Relaxed crystal structures

U3BC3 (Cmcm), relaxed in r2SCAN:
{"group": "Cmcm", "cell": {"a": 3.592, "b": 32.383, "c": 3.423}, "sites": [["U", "4c", 0, 0.0512, 0.25], ["U", "4c", 0, 0.2111, 0.25], ["U", "4c", 0, 0.3671, 0.25], ["B", "4c", 0, 0.487, 0.25], ["C", "4c", 0, 0.1331, 0.25], ["C", "4c", 0, 0.2885, 0.25], ["C", "4c", 0, 0.4386, 0.25]]}

U7B2C7 (Cmmm), relaxed in r2SCAN:
{"group": "Cmmm", "cell": {"a": 3.416, "b": 37.34, "c": 3.571}, "sites": [["U", "2a", 0, 0, 0], ["U", "4i", 0, 0.1348, 0], ["U", "4j", 0, 0.4328, 0.5], ["U", "4j", 0, 0.2944, 0.5], ["B", "4i", 0, 0.2389, 0], ["C", "2c", 0.5, 0, 0.5], ["C", "4i", 0, 0.0668, 0], ["C", "4i", 0, 0.1967, 0], ["C", "4j", 0, 0.3648, 0.5]]}

U2BC2 (I4/mmm), relaxed in r2SCAN:
{"group": "I4/mmm", "cell": {"a": 3.591, "c": 10.183}, "sites": [["U", "4e", 0, 0, 0.3743], ["B", "2a", 0, 0, 0], ["C", "4e", 0, 0, 0.1502]]}

Th2BC2 (I4/mmm), no spin, relaxed in r2SCAN:
{"group": "I4/mmm", "cell": {"a": 3.823, "c": 10.963}, "sites": [["Th", "4e", 0, 0, 0.3596], ["B", "2a", 0, 0, 0], ["C", "4e", 0, 0, 0.139]]}

U3BC3 (P4/mmm), relaxed in r2SCAN:
{"group": "P4/mmm", "cell": {"a": 3.591, "c": 7.683}, "sites": [["U", "1b", 0, 0, 0.5], ["U", "2h", 0.5, 0.5, 0.1748], ["B", "1a", 0, 0, 0], ["C", "2g", 0, 0, 0.1974], ["C", "1d", 0.5, 0.5, 0.5]]}
